Relaxed structures: I-42d CdGeAs2(100) on Fm-3m Rb2PbCl6(111)

2 cells of CdGeAs2(100) on 3 of Rb2PbCl6(111), with [011] along [1-21]; the film is strained by +4.2% and −4.5% in the plane and +0.5% along its normal. The learned potential PET-MAD placed the film on the substrate, for up to three pairs of terminations. DFT then relaxed up to 6 Å on each side of the interface, with the rest of the substrate held and the rest of the film rigid, and the same atoms of each slab alone.

The interface (64 As, 32 Cd, 72 Cl, 32 Ge, 12 Pb and 24 Rb atoms), relaxed in r2SCAN+rVV10:
236
Lattice="0 12.4201 0 -10.7561 -6.2101 0 0 0 60.48" pbc="T T F"
Cl -8.944 -5.151 7.329
Cl -7.174 -2.091 7.326
Cl -8.993 1.053 7.339
Cl -5.358 1.059 7.329
Cl -1.823 1.053 7.339
Cl -3.588 4.119 7.326
Cl -5.408 7.263 7.339
Cl -1.773 7.269 7.329
Cl -0.003 10.329 7.326
Rb -3.585 -2.068 7.598
Rb -7.17 4.142 7.598
Rb 0.001 4.142 7.598
Pb -10.753 -6.206 8.744
Pb -7.168 0.004 8.744
Pb -3.583 6.214 8.744
Rb -7.17 -4.137 10.308
Cl -8.942 -1.024 10.263
Cl -5.394 -1.022 10.262
Cl -7.172 2.054 10.265
Rb -3.585 2.073 10.308
Cl -0.001 2.054 10.265
Cl -8.98 5.188 10.262
Cl -5.357 5.186 10.263
Cl -1.809 5.188 10.262
Cl -3.586 8.264 10.265
Rb 0.001 8.283 10.308
Cl -1.771 11.396 10.263
Cl -8.962 -3.106 13.216
Cl -5.379 -3.106 13.216
Rb -7.171 0 13.215
Cl -3.585 0.002 13.216
Rb 0 0 13.215
Cl -8.965 3.104 13.216
Cl -5.377 3.104 13.216
Cl -1.794 3.104 13.216
Cl -7.171 6.212 13.216
Rb -3.585 6.21 13.215
Cl 0 6.212 13.216
Cl -1.791 9.314 13.216
Pb -7.171 -4.14 14.679
Pb -3.585 2.07 14.679
Pb 0 8.28 14.679
Cl -8.962 -5.174 16.142
Cl -7.171 -2.071 16.142
Rb -3.585 -2.07 16.143
Cl -8.965 1.036 16.142
Cl -5.377 1.036 16.142
Cl -1.794 1.036 16.142
Rb -7.171 4.14 16.143
Cl -3.585 4.139 16.142
Rb 0 4.14 16.143
Cl -5.379 7.246 16.142
Cl -1.791 7.246 16.142
Cl 0 10.349 16.142
Rb -7.171 -4.14 19.07
Cl -8.965 -1.036 19.071
Cl -5.377 -1.036 19.071
Cl -1.794 -1.036 19.071
Cl -7.171 2.072 19.071
Rb -3.585 2.07 19.07
Cl 0 2.071 19.071
Cl -8.962 5.174 19.071
Cl -5.379 5.174 19.071
Cl -1.791 5.174 19.071
Cl -3.585 8.282 19.071
Rb 0 8.28 19.07
Pb -3.585 -2.07 20.534
Pb -7.171 4.14 20.534
Pb 0 4.14 20.534
Cl -8.965 -3.104 21.997
Cl -5.377 -3.104 21.997
Rb -7.171 0 21.998
Cl -3.585 -0.001 21.997
Rb 0 0 21.998
Cl -8.962 3.106 21.997
Cl -5.379 3.106 21.997
Cl -1.791 3.106 21.997
Cl -7.171 6.208 21.997
Rb -3.585 6.21 21.998
Cl 0 6.208 21.997
Cl -1.794 9.316 21.997
Rb -10.751 -1.94 24.733
Cl -8.905 -4.8 24.777
Cl -10.545 4.082 24.777
Rb -7.143 4.096 24.776
Rb -3.404 10.348 24.786
Cl -6.678 -1.802 25.015
Cl -5.362 6.981 25.001
Cl -1.898 0.95 25.078
Cl -8.9 0.918 25.333
Cl -1.839 7.484 25.587
Cl -3.136 4.155 25.758
Pb -10.504 6.238 26.322
Cl -5.465 1.654 26.365
Pb -7.156 -0.167 27.016
Pb -3.717 6.374 26.982
Rb -7.138 -4.114 27.371
Rb -10.438 2.499 27.65
Rb -2.763 1.89 28.096
Cl -4.782 -1.943 28.171
Cl -8.063 5.159 28.198
Cl -10.133 -4.281 28.685
Cl -1.326 5.007 28.656
Cl -1.162 11.458 28.878
Cl -2.259 8.019 29.421
Cl -7.79 1.9 29.646
Cl -9.041 -1.379 29.808
Cl -4.805 4.006 29.819
Cd -3.162 10.199 30.047
Cd -9.55 6.036 30.075
Ge -0.303 5.162 30.632
Ge -6.646 1.611 31.552
As -1.208 2.982 31.552
As -4.66 7.073 31.611
As -6.588 -0.765 31.683
As -9.989 3.693 31.663
As -8.32 -4.415 31.783
As -5.172 4.746 31.911
As -0.077 7.294 31.987
As -2.828 -0.674 32.072
Cd -7.703 3.919 33.081
Ge -10.26 -3.879 33.181
Cd -3.281 3.153 33.236
Cd -2.448 7.19 33.208
Ge -6.358 7.699 33.245
Ge -0.841 10.898 33.241
Cd -8.743 -0.039 33.257
Ge -4.868 -0.835 33.374
As -5.574 -2.822 34.637
As -0.156 0.417 34.587
As -9.735 -2.036 34.734
As -4.393 1.157 34.733
As -6.765 5.854 34.777
As -1.386 9.122 34.814
As -8.222 1.995 34.938
As -2.84 5.157 34.945
Cd -7.558 -2.276 36.26
Cd -2.18 0.829 36.26
Ge -6.222 1.601 36.258
Ge -10.255 2.374 36.258
Ge -0.844 4.706 36.258
Ge -4.877 5.479 36.258
Cd -8.912 6.25 36.267
Cd -3.534 9.355 36.267
As -5.544 3.537 37.58
As -0.166 6.642 37.58
As -6.742 -0.246 37.764
As -1.364 2.859 37.764
As -9.734 4.216 37.764
As -4.356 7.321 37.764
As -8.239 -4.222 37.928
As -2.861 -1.117 37.928
Ge -10.255 -3.836 39.253
Ge -4.877 -0.731 39.253
Cd -8.912 0.04 39.263
Cd -3.534 3.145 39.263
Cd -7.558 3.934 39.256
Cd -2.18 7.039 39.256
Ge -6.222 7.811 39.254
Ge -0.844 10.916 39.254
As -5.544 -2.673 40.576
As -0.166 0.432 40.576
As -9.734 -1.994 40.759
As -4.356 1.111 40.759
As -6.742 5.965 40.759
As -1.364 9.07 40.759
As -8.239 1.988 40.924
As -2.861 5.093 40.924
Ge -6.222 1.601 42.249
Ge -10.255 2.374 42.249
Ge -0.844 4.706 42.249
Ge -4.877 5.479 42.249
Cd -7.558 -2.276 42.251
Cd -2.18 0.829 42.251
Cd -8.912 6.25 42.258
Cd -3.534 9.355 42.258
As -5.544 3.537 43.571
As -0.166 6.642 43.571
As -6.742 -0.246 43.755
As -1.364 2.859 43.755
As -9.734 4.216 43.755
As -4.356 7.321 43.755
As -8.239 -4.222 43.919
As -2.861 -1.117 43.919
Ge -10.255 -3.836 45.244
Ge -4.877 -0.731 45.244
Cd -7.558 3.934 45.247
Cd -2.18 7.039 45.247
Ge -6.222 7.811 45.245
Ge -0.844 10.916 45.245
Cd -8.912 0.04 45.254
Cd -3.534 3.145 45.254
As -5.544 -2.673 46.566
As -0.166 0.432 46.566
As -9.734 -1.994 46.75
As -4.356 1.111 46.75
As -6.742 5.965 46.75
As -1.364 9.07 46.75
As -8.239 1.988 46.915
As -2.861 5.093 46.915
Cd -7.558 -2.276 48.242
Cd -2.18 0.829 48.242
Ge -6.222 1.601 48.24
Ge -10.255 2.374 48.239
Ge -0.844 4.706 48.24
Ge -4.877 5.479 48.239
Cd -8.912 6.25 48.249
Cd -3.534 9.355 48.249
As -5.558 3.545 49.583
As -0.18 6.65 49.583
As -9.727 4.211 49.722
As -4.349 7.316 49.722
As -8.258 -4.194 49.843
As -2.88 -1.089 49.843
As -6.713 -0.259 49.754
As -1.334 2.846 49.754
Ge -6.233 7.893 51.143
Ge -0.855 10.998 51.143
Ge -10.201 -3.785 51.279
Ge -4.823 -0.68 51.279
Cd -8.931 -0.092 51.256
Cd -3.552 3.014 51.256
Cd -7.569 3.933 51.3
Cd -2.191 7.038 51.3
As -10.535 -5.893 52.561
As -5.157 -2.788 52.561
Ge -10.014 2.479 52.843
Ge -4.636 5.584 52.843
As -6.87 6.149 52.798
As -1.492 9.254 52.798
As -10.038 -1.953 52.868
As -4.66 1.152 52.868
As -7.908 1.854 53.075
As -2.53 4.959 53.075
Cd -7.574 -2.308 53.151
Cd -2.196 0.797 53.151

The strained slab of I-42d CdGeAs2(100) alone (64 As, 32 Cd and 32 Ge atoms), relaxed in r2SCAN+rVV10:
128
Lattice="0 12.4201 0 -10.7561 -6.2101 0 0 0 38.4" pbc="T T F"
Ge -10.233 -2.081 7.723
Ge -4.859 1.028 7.721
Cd -8.995 6.263 8.921
Cd -3.617 9.369 8.921
As -9.914 3.939 9.142
As -4.535 7.044 9.142
As -5.833 2.687 9.174
As -0.453 5.792 9.171
As -6.528 0.316 9.426
As -1.149 3.421 9.425
As -8.194 -3.813 9.473
As -2.815 -0.708 9.473
Cd -9.089 0.058 10.773
Cd -3.709 3.163 10.772
Cd -7.799 3.987 10.818
Cd -2.419 7.091 10.817
Ge -6.146 7.884 10.769
Ge -0.768 10.989 10.769
Ge -10.196 -3.754 10.937
Ge -4.818 -0.649 10.937
As -5.529 -2.626 12.179
As -0.151 0.479 12.179
As -6.72 5.991 12.268
As -1.343 9.095 12.268
As -9.697 -1.951 12.425
As -4.319 1.155 12.424
As -8.249 1.972 12.472
As -2.871 5.076 12.472
Cd -7.548 -2.266 13.827
Cd -2.17 0.839 13.827
Ge -6.213 1.611 13.825
Ge -10.245 2.384 13.825
Ge -0.835 4.716 13.825
Ge -4.867 5.489 13.825
Cd -8.903 6.26 13.834
Cd -3.525 9.365 13.834
As -5.535 3.547 15.147
As -0.157 6.652 15.147
As -6.733 -0.236 15.331
As -1.355 2.869 15.331
As -9.725 4.226 15.33
As -4.347 7.331 15.33
As -8.229 -4.212 15.495
As -2.851 -1.107 15.495
Ge -10.245 -3.827 16.82
Ge -4.867 -0.721 16.82
Cd -8.903 0.049 16.83
Cd -3.525 3.155 16.83
Cd -7.548 3.944 16.823
Cd -2.17 7.049 16.823
Ge -6.213 7.821 16.82
Ge -0.835 10.926 16.82
As -5.535 -2.663 18.142
As -0.157 0.442 18.142
As -9.725 -1.984 18.326
As -4.347 1.121 18.326
As -6.733 5.974 18.326
As -1.355 9.079 18.326
As -8.229 1.998 18.491
As -2.851 5.103 18.491
Cd -7.548 -2.266 19.818
Cd -2.17 0.839 19.818
Ge -6.213 1.611 19.816
Ge -10.245 2.384 19.815
Ge -0.835 4.716 19.816
Ge -4.867 5.489 19.815
Cd -8.903 6.26 19.825
Cd -3.525 9.365 19.825
As -5.535 3.547 21.138
As -0.157 6.652 21.138
As -6.733 -0.236 21.322
As -1.355 2.869 21.322
As -9.725 4.226 21.321
As -4.347 7.331 21.321
As -8.229 -4.212 21.486
As -2.851 -1.107 21.486
Ge -10.245 -3.827 22.811
Ge -4.867 -0.721 22.811
Cd -8.903 0.049 22.82
Cd -3.525 3.155 22.82
Cd -7.548 3.944 22.814
Cd -2.17 7.049 22.814
Ge -6.213 7.821 22.811
Ge -0.835 10.926 22.811
As -5.535 -2.663 24.133
As -0.157 0.442 24.133
As -9.725 -1.984 24.317
As -4.347 1.121 24.317
As -6.733 5.974 24.317
As -1.355 9.079 24.317
As -8.229 1.998 24.481
As -2.851 5.103 24.481
Cd -7.548 -2.266 25.809
Cd -2.17 0.839 25.809
Ge -6.213 1.611 25.807
Ge -10.245 2.384 25.806
Ge -0.835 4.716 25.807
Ge -4.867 5.489 25.806
Cd -8.903 6.26 25.816
Cd -3.525 9.365 25.816
As -5.549 3.555 27.15
As -0.171 6.66 27.15
As -6.703 -0.249 27.321
As -1.325 2.856 27.321
As -9.718 4.221 27.289
As -4.34 7.326 27.289
As -8.249 -4.184 27.409
As -2.87 -1.079 27.409
Ge -6.224 7.903 28.71
Ge -0.846 11.008 28.71
Ge -10.191 -3.775 28.845
Ge -4.813 -0.67 28.845
Cd -8.921 -0.082 28.823
Cd -3.543 3.023 28.823
Cd -7.56 3.943 28.866
Cd -2.182 7.048 28.866
As -10.526 -5.883 30.128
As -5.148 -2.778 30.128
As -10.029 -1.943 30.435
As -4.651 1.162 30.435
Ge -10.005 2.489 30.41
Ge -4.627 5.594 30.41
As -6.861 6.159 30.364
As -1.482 9.264 30.364
As -7.898 1.864 30.642
As -2.52 4.969 30.642
Cd -7.564 -2.298 30.718
Cd -2.186 0.807 30.718

The interface (64 As, 32 Cd, 72 Cl, 32 Ge, 12 Pb and 24 Rb atoms), relaxed in r2SCAN+rVV10:
236
Lattice="0 12.4201 0 -10.7561 -6.2101 0 0 0 60.48" pbc="T T F"
Cl -8.944 -5.151 6.705
Cl -7.174 -2.091 6.702
Cl -8.993 1.053 6.716
Cl -5.358 1.059 6.705
Cl -1.823 1.053 6.716
Cl -3.588 4.119 6.702
Cl -5.408 7.263 6.716
Cl -1.773 7.269 6.705
Cl -0.003 10.329 6.702
Rb -3.585 -2.068 6.975
Rb -7.17 4.142 6.975
Rb 0.001 4.142 6.975
Pb -10.753 -6.206 8.12
Pb -7.168 0.004 8.12
Pb -3.583 6.214 8.12
Cl -8.942 -1.024 9.639
Cl -5.394 -1.022 9.639
Cl -7.172 2.054 9.642
Cl -0.001 2.054 9.642
Cl -8.98 5.188 9.639
Cl -5.357 5.186 9.639
Cl -1.809 5.188 9.639
Cl -3.586 8.264 9.642
Cl -1.771 11.396 9.639
Rb -7.17 -4.137 9.685
Rb -3.585 2.073 9.685
Rb 0.001 8.283 9.685
Cl -8.962 -3.106 12.593
Cl -5.379 -3.106 12.593
Rb -7.171 0 12.592
Cl -3.585 0.002 12.593
Rb 0 0 12.592
Cl -8.965 3.104 12.593
Cl -5.377 3.104 12.593
Cl -1.794 3.104 12.593
Cl -7.171 6.212 12.593
Rb -3.585 6.21 12.592
Cl 0 6.212 12.593
Cl -1.791 9.314 12.593
Pb -7.171 -4.14 14.056
Pb -3.585 2.07 14.056
Pb 0 8.28 14.056
Cl -8.962 -5.174 15.518
Cl -7.171 -2.071 15.518
Rb -3.585 -2.07 15.519
Cl -8.965 1.036 15.518
Cl -5.377 1.036 15.518
Cl -1.794 1.036 15.518
Rb -7.171 4.14 15.519
Cl -3.585 4.139 15.518
Rb 0 4.14 15.519
Cl -5.379 7.246 15.518
Cl -1.791 7.246 15.518
Cl 0 10.349 15.518
Rb -7.171 -4.14 18.447
Cl -8.965 -1.036 18.448
Cl -5.377 -1.036 18.448
Cl -1.794 -1.036 18.448
Cl -7.171 2.072 18.448
Rb -3.585 2.07 18.447
Cl 0 2.071 18.448
Cl -8.962 5.174 18.448
Cl -5.379 5.174 18.448
Cl -1.791 5.174 18.448
Cl -3.585 8.282 18.448
Rb 0 8.28 18.447
Pb -3.585 -2.07 19.91
Pb -7.171 4.14 19.91
Pb 0 4.14 19.91
Cl -8.965 -3.104 21.373
Cl -5.377 -3.104 21.373
Rb -7.171 0 21.374
Cl -3.585 -0.001 21.373
Rb 0 0 21.374
Cl -8.962 3.106 21.373
Cl -5.379 3.106 21.373
Cl -1.791 3.106 21.373
Cl -7.171 6.208 21.373
Rb -3.585 6.21 21.374
Cl 0 6.208 21.373
Cl -1.794 9.316 21.373
Cl -9.082 -5.23 24.108
Rb -7.048 4.055 24.053
Rb -3.598 10.241 24.104
Rb -10.665 -1.946 24.217
Cl -10.57 3.954 24.236
Cl -6.992 -2.021 24.303
Cl -1.847 0.628 24.39
Cl -8.788 1.092 24.414
Cl -5.394 7.123 24.365
Cl -5.212 1.172 24.58
Cl -3.273 4.152 24.693
Cl -1.84 7.444 25.133
Pb -10.63 5.959 25.717
Pb -7.123 -0.072 26.051
Pb -3.784 6.161 26.257
Rb -7.452 -4.11 26.581
Cl -8.543 5.092 27.001
Cl -0.012 1.843 27.116
Rb -10.239 1.986 27.148
Rb -3.299 1.964 27.057
Cl -9.486 -1.23 27.198
Cl -1.347 10.884 27.388
Cl -4.596 -1.166 28.13
Cl -2.268 4.846 28.609
Cl -7.376 1.441 29.126
Cl -4.133 8.057 29.143
Cl -5.855 4.785 29.584
As -8.485 -4.396 29.764
As -3.706 10.137 29.844
As -7.833 -2.043 29.892
As -1.779 0.971 30.144
Cd -1.496 5.384 30.861
Cd -7.27 2.955 30.996
Cd -6.678 6.668 31.09
Ge -10.412 -4.62 31.252
Ge -5.672 -1.93 31.326
Ge -9.665 -1.116 31.348
Ge -3.393 1.663 31.642
Cd -1.139 9.834 31.777
As -8.829 0.894 32.503
As -3.392 3.893 32.52
As -4.772 -0.028 32.651
As -1.867 7.544 32.74
As -5.68 8.503 32.717
As -0.135 11.983 32.672
As -9.993 -2.941 32.917
As -7.175 4.725 32.897
Cd -2.496 -0.398 34.141
Cd -7.806 -3.534 34.209
Cd -6.858 0.499 34.214
Ge -10.566 1.171 34.156
Ge -5.157 4.264 34.191
Ge -9.188 5.013 34.231
Ge -3.814 8.115 34.174
Cd -1.423 3.567 34.258
As -9.896 3.101 35.512
As -4.518 6.206 35.512
As -5.716 2.424 35.696
As -0.338 5.529 35.696
As -8.708 6.885 35.696
As -3.33 9.99 35.696
As -7.213 -1.553 35.861
As -1.835 1.552 35.861
Ge -10.574 -5.045 37.186
Ge -5.196 -1.94 37.186
Ge -9.228 -1.167 37.185
Ge -3.85 1.938 37.185
Cd -7.886 2.709 37.195
Cd -2.508 5.814 37.195
Cd -6.531 6.603 37.188
Cd -1.153 9.708 37.188
As -9.896 -3.109 38.508
As -4.518 -0.004 38.508
As -8.708 0.675 38.691
As -3.33 3.78 38.691
As -5.716 8.634 38.692
As -0.338 11.739 38.692
As -7.213 4.657 38.856
As -1.835 7.762 38.856
Cd -7.886 -3.501 40.191
Cd -2.508 -0.396 40.191
Cd -6.531 0.393 40.184
Ge -10.574 1.165 40.181
Cd -1.153 3.498 40.184
Ge -5.196 4.27 40.181
Ge -9.228 5.043 40.181
Ge -3.85 8.148 40.181
As -9.896 3.101 41.503
As -4.518 6.206 41.503
As -5.716 2.424 41.687
As -0.338 5.529 41.687
As -8.708 6.885 41.687
As -3.33 9.99 41.687
As -7.213 -1.553 41.851
As -1.835 1.552 41.851
Ge -10.574 -5.045 43.177
Ge -5.196 -1.94 43.177
Ge -9.228 -1.167 43.176
Ge -3.85 1.938 43.176
Cd -7.886 2.709 43.186
Cd -2.508 5.814 43.186
Cd -6.531 6.603 43.179
Cd -1.153 9.708 43.179
As -9.896 -3.109 44.499
As -4.518 -0.004 44.499
As -8.708 0.675 44.682
As -3.33 3.78 44.682
As -5.716 8.634 44.683
As -0.338 11.739 44.683
As -7.213 4.657 44.847
As -1.835 7.762 44.847
Cd -7.886 -3.501 46.181
Cd -2.508 -0.396 46.181
Cd -6.531 0.393 46.175
Ge -10.574 1.165 46.172
Cd -1.153 3.498 46.175
Ge -5.196 4.27 46.172
Ge -9.228 5.043 46.172
Ge -3.85 8.148 46.172
As -9.896 3.101 47.494
As -4.518 6.206 47.494
As -5.716 2.424 47.678
As -0.338 5.529 47.678
As -8.708 6.885 47.678
As -3.33 9.99 47.678
As -7.213 -1.553 47.842
As -1.835 1.552 47.842
Cd -6.446 6.779 49.097
Cd -1.067 9.884 49.097
Ge -10.622 -5.074 49.186
Ge -5.244 -1.969 49.186
Ge -9.215 -1.183 49.168
Ge -3.837 1.922 49.168
Cd -7.963 2.509 49.224
Cd -2.585 5.614 49.224
As -9.869 -3.145 50.503
As -4.491 -0.039 50.503
As -7.044 4.678 50.468
As -1.666 7.783 50.468
As -5.582 8.657 50.811
As -0.204 11.762 50.811
As -8.787 0.508 50.852
As -3.409 3.613 50.852
Cd -7.958 -4.507 51.761
Cd -2.58 -1.402 51.761
Cd -6.433 1.035 51.899
Cd -1.055 4.141 51.899
Ge -8.794 5.365 52.013
Ge -3.416 8.47 52.013
Ge -10.693 1.382 52.18
Ge -5.315 4.487 52.18
As -9.053 3.431 53.526
As -3.675 6.536 53.526
As -6.658 2.889 53.72
As -1.28 5.994 53.72

The strained slab of I-42d CdGeAs2(100) alone (64 As, 32 Cd and 32 Ge atoms), relaxed in r2SCAN+rVV10:
128
Lattice="0 12.4201 0 -10.7561 -6.2101 0 0 0 38.4" pbc="T T F"
As -8.6 -4.572 7.168
As -3.221 -1.469 7.167
As -7.791 -2.224 7.39
As -2.414 0.879 7.391
Ge -10.643 -4.957 8.72
Ge -5.264 -1.849 8.722
Ge -9.66 -1.447 8.856
Ge -4.283 1.66 8.856
Cd -7.084 6.756 8.971
Cd -1.705 9.861 8.971
Cd -6.91 2.183 9.059
Cd -1.53 5.287 9.059
As -8.756 0.518 10.067
As -3.378 3.623 10.067
As -5.485 8.518 10.085
As -0.107 11.622 10.086
As -1.764 7.627 10.35
As -9.974 -3.299 10.39
As -4.596 -0.192 10.392
As -7.142 4.522 10.35
Cd -7.659 -3.624 11.665
Cd -2.281 -0.519 11.666
Ge -10.489 1.101 11.692
Ge -5.11 4.205 11.691
Ge -9.148 4.913 11.713
Ge -3.769 8.018 11.713
Cd -6.718 0.326 11.782
Cd -1.339 3.43 11.782
As -9.842 3.004 13.03
As -4.464 6.109 13.03
As -5.662 2.326 13.214
As -0.284 5.431 13.214
As -8.654 6.788 13.214
As -3.276 9.893 13.214
As -7.159 -1.65 13.378
As -1.781 1.455 13.378
Ge -10.52 -5.142 14.704
Ge -5.142 -2.037 14.704
Ge -9.175 -1.265 14.703
Ge -3.796 1.841 14.703
Cd -7.832 2.612 14.713
Cd -2.454 5.717 14.713
Cd -6.478 6.506 14.706
Cd -1.099 9.611 14.706
As -9.842 -3.206 16.026
As -4.464 -0.101 16.026
As -8.654 0.578 16.209
As -3.276 3.683 16.209
As -5.662 8.536 16.209
As -0.284 11.641 16.209
As -7.159 4.56 16.374
As -1.781 7.665 16.374
Cd -7.832 -3.598 17.708
Cd -2.454 -0.493 17.708
Cd -6.478 0.296 17.701
Ge -10.52 1.068 17.699
Cd -1.099 3.401 17.701
Ge -5.142 4.173 17.699
Ge -9.175 4.946 17.699
Ge -3.796 8.051 17.699
As -9.842 3.004 19.021
As -4.464 6.109 19.021
As -5.662 2.326 19.205
As -0.284 5.431 19.205
As -8.654 6.788 19.204
As -3.276 9.893 19.204
As -7.159 -1.65 19.369
As -1.781 1.455 19.369
Ge -10.52 -5.142 20.695
Ge -5.142 -2.037 20.695
Ge -9.175 -1.265 20.694
Ge -3.796 1.841 20.694
Cd -7.832 2.612 20.704
Cd -2.454 5.717 20.704
Cd -6.478 6.506 20.697
Cd -1.099 9.611 20.697
As -9.842 -3.206 22.017
As -4.464 -0.101 22.017
As -8.654 0.578 22.2
As -3.276 3.683 22.2
As -5.662 8.536 22.2
As -0.284 11.641 22.2
As -7.159 4.56 22.365
As -1.781 7.665 22.365
Cd -7.832 -3.598 23.699
Cd -2.454 -0.493 23.699
Cd -6.478 0.296 23.692
Ge -10.52 1.068 23.69
Cd -1.099 3.401 23.692
Ge -5.142 4.173 23.69
Ge -9.175 4.946 23.689
Ge -3.796 8.051 23.689
As -9.842 3.004 25.012
As -4.464 6.109 25.012
As -5.662 2.326 25.196
As -0.284 5.431 25.196
As -8.654 6.788 25.195
As -3.276 9.893 25.195
As -7.159 -1.65 25.36
As -1.781 1.455 25.36
Cd -6.392 6.682 26.615
Cd -1.014 9.787 26.615
Ge -10.569 -5.171 26.704
Ge -5.191 -2.066 26.704
Ge -9.161 -1.28 26.686
Ge -3.783 1.825 26.686
Cd -7.909 2.411 26.742
Cd -2.531 5.516 26.742
As -9.816 -3.242 28.02
As -4.437 -0.137 28.02
As -6.99 4.581 27.985
As -1.612 7.686 27.985
As -5.528 8.559 28.328
As -0.15 11.665 28.328
As -8.733 0.41 28.369
As -3.355 3.515 28.369
Cd -7.904 7.816 29.279
Cd -2.526 10.921 29.279
Cd -6.379 0.938 29.417
Cd -1.001 4.043 29.417
Ge -8.74 5.267 29.531
Ge -3.362 8.372 29.531
Ge -10.64 1.284 29.697
Ge -5.261 4.389 29.697
As -9 3.334 31.043
As -3.622 6.439 31.043
As -6.605 2.792 31.237
As -1.226 5.897 31.237
